Relaxed structures: Fm-3m Xe(100) on F-43m InSb(100)

5 cells of Xe(100) on 4 of InSb(100), with [031] along [01-1]; the film is strained by −4.6% and −4.6% in the plane and +5.4% along its normal. The learned potential PET-MAD placed the film on the substrate, for up to three pairs of terminations. DFT then relaxed up to 6 Å on each side of the interface, with the rest of the substrate held and the rest of the film rigid, and the same atoms of each slab alone.

The interface (In28Sb28Xe30), relaxed in r2SCAN+rVV10:
86
Lattice="0 9.2313 0 -9.2313 0 0 0 0 53.76" pbc="T T F"
Sb -4.215 2.307 6.833
Sb -0.364 2.307 6.832
Sb -8.83 6.923 6.833
Sb -4.979 6.922 6.832
In -6.904 2.287 6.856
In -2.288 6.902 6.856
In -9.229 4.613 8.527
In -4.61 4.614 8.528
In -9.226 9.23 8.528
In -4.613 9.229 8.527
Sb -6.919 0.013 10.185
Sb -6.92 4.602 10.182
Sb -2.303 4.629 10.185
Sb -2.304 9.218 10.182
In -6.923 2.308 11.799
In -2.308 2.308 11.799
In -6.923 6.923 11.799
In -2.308 6.923 11.799
Sb -4.616 2.308 13.431
Sb 0 2.308 13.431
Sb -4.616 6.923 13.431
Sb 0 6.923 13.431
In -4.616 0 15.062
In 0 0 15.062
In -4.616 4.616 15.062
In 0 4.616 15.062
Sb -6.923 0 16.694
Sb -2.308 0 16.694
Sb -6.923 4.616 16.694
Sb -2.308 4.616 16.694
In -6.923 2.308 18.326
In -2.308 2.308 18.326
In -6.923 6.923 18.326
In -2.308 6.923 18.326
Sb -4.616 2.308 19.958
Sb 0 2.308 19.958
Sb -4.616 6.923 19.958
Sb 0 6.923 19.958
In -4.616 0 21.59
In 0 0 21.59
In -4.616 4.616 21.59
In 0 4.616 21.59
Sb -6.912 0.001 23.228
Sb -2.319 0.006 23.229
Sb -6.935 4.62 23.228
Sb -2.296 4.618 23.228
In -6.913 2.311 24.886
In -2.296 2.313 24.891
In -6.939 6.927 24.892
In -2.314 6.927 24.887
Sb -9.213 1.903 26.618
Sb -4.604 2.724 26.615
Sb -4.628 6.505 26.611
Sb -0.019 7.349 26.623
In -4.612 0 26.742
In -0.002 4.627 26.766
Xe -2.085 3.973 30.215
Xe -7.522 5.735 30.438
Xe -0.183 0.223 30.638
Xe -5.757 2.059 30.697
Xe -3.87 7.674 30.723
Xe -2.937 1.223 33.823
Xe -8.496 3.056 33.797
Xe -4.8 4.883 33.789
Xe -1.114 6.704 33.785
Xe -6.662 8.565 33.86
Xe -0.179 0.268 37.009
Xe -5.718 2.115 37.009
Xe -2.025 3.961 37.009
Xe -7.564 5.807 37.009
Xe -3.871 7.653 37.009
Xe -2.948 1.192 40.234
Xe -8.487 3.038 40.234
Xe -4.794 4.884 40.234
Xe -1.102 6.73 40.234
Xe -6.641 8.577 40.234
Xe -0.183 0.256 43.509
Xe -5.722 2.102 43.509
Xe -2.03 3.948 43.509
Xe -7.568 5.794 43.509
Xe -3.876 7.641 43.509
Xe -2.957 1.186 46.815
Xe -8.496 3.032 46.815
Xe -4.803 4.878 46.815
Xe -1.111 6.725 46.815
Xe -6.65 8.571 46.815

The strained slab of Fm-3m Xe(100) alone (Xe30), relaxed in r2SCAN+rVV10:
30
Lattice="0 9.2313 0 -9.2313 0 0 0 0 30.24" pbc="T T F"
Xe -0.182 0.265 6.942
Xe -5.719 2.111 6.945
Xe -2.031 3.958 6.95
Xe -7.569 5.801 6.936
Xe -3.877 7.65 6.948
Xe -2.952 1.194 10.234
Xe -8.49 3.041 10.229
Xe -4.799 4.887 10.23
Xe -1.105 6.734 10.225
Xe -6.645 8.579 10.229
Xe -0.175 0.275 13.498
Xe -5.714 2.121 13.498
Xe -2.021 3.967 13.498
Xe -7.56 5.814 13.498
Xe -3.868 7.66 13.498
Xe -2.945 1.198 16.724
Xe -8.483 3.044 16.724
Xe -4.791 4.891 16.724
Xe -1.098 6.737 16.724
Xe -6.637 8.583 16.724
Xe -0.18 0.262 19.998
Xe -5.718 2.108 19.998
Xe -2.026 3.955 19.998
Xe -7.565 5.801 19.998
Xe -3.872 7.647 19.998
Xe -2.954 1.192 23.304
Xe -8.492 3.039 23.304
Xe -4.8 4.885 23.304
Xe -1.107 6.731 23.304
Xe -6.646 8.578 23.304

The interface (In28Sb28Xe30), relaxed in r2SCAN+rVV10:
86
Lattice="0 9.2313 0 -9.2313 0 0 0 0 57.6" pbc="T T F"
Sb -9.226 2.305 6.964
Sb -4.61 6.92 6.964
In -9.227 0.554 9.072
In -9.225 4.045 9.076
In -4.611 5.17 9.072
In -4.609 8.661 9.076
Sb -6.917 0.003 10.6
Sb -2.305 0.004 10.602
Sb -6.92 4.62 10.602
Sb -2.301 4.619 10.6
In -6.903 2.314 12.261
In -2.329 2.313 12.259
In -6.944 6.929 12.259
In -2.288 6.929 12.261
Sb -4.616 2.308 13.883
Sb 0 2.308 13.883
Sb -4.616 6.923 13.883
Sb 0 6.923 13.883
In -4.616 0 15.514
In 0 0 15.514
In -4.616 4.616 15.514
In 0 4.616 15.514
Sb -6.923 0 17.146
Sb -2.308 0 17.146
Sb -6.923 4.616 17.146
Sb -2.308 4.616 17.146
In -6.923 2.308 18.778
In -2.308 2.308 18.778
In -6.923 6.923 18.778
In -2.308 6.923 18.778
Sb -4.616 2.308 20.41
Sb 0 2.308 20.41
Sb -4.616 6.923 20.41
Sb 0 6.923 20.41
In -4.616 0 22.042
In 0 0 22.042
In -4.616 4.616 22.042
In 0 4.616 22.042
Sb -6.923 0 23.674
Sb -2.308 0 23.674
Sb -6.923 4.616 23.674
Sb -2.308 4.616 23.674
In -6.921 2.315 25.287
In -6.919 6.908 25.35
In -2.304 6.932 25.281
In -2.308 2.289 25.358
Sb -9.181 2.416 26.978
Sb -4.663 2.406 26.983
Sb -4.564 7.029 26.966
Sb -0.042 7.049 26.965
In -5.2 0.114 28.55
In -4.022 4.747 28.533
In -0.582 4.763 28.523
In -8.641 0.135 28.557
Sb -2.293 4.084 30.519
Sb -6.92 8.632 30.534
Xe -1.241 0.546 32.943
Xe -8.694 6.172 34.032
Xe -6.887 2.397 34.133
Xe -4.808 7.91 34.173
Xe -3.086 4.059 34.459
Xe -5.86 5.144 37.447
Xe -7.707 8.833 37.396
Xe -4.022 1.393 37.492
Xe -0.301 3.277 37.495
Xe -2.128 6.979 37.461
Xe -1.228 0.505 40.663
Xe -6.767 2.352 40.663
Xe -3.074 4.198 40.663
Xe -8.613 6.044 40.663
Xe -4.92 7.89 40.663
Xe -3.997 1.428 43.889
Xe -0.305 3.275 43.889
Xe -5.844 5.121 43.889
Xe -2.151 6.967 43.889
Xe -7.69 8.813 43.889
Xe -1.232 0.492 47.163
Xe -6.771 2.339 47.163
Xe -3.079 4.185 47.163
Xe -8.617 6.031 47.163
Xe -4.925 7.878 47.163
Xe -4.006 1.423 50.469
Xe -0.314 3.269 50.469
Xe -5.853 5.115 50.469
Xe -2.16 6.962 50.469
Xe -7.699 8.808 50.469
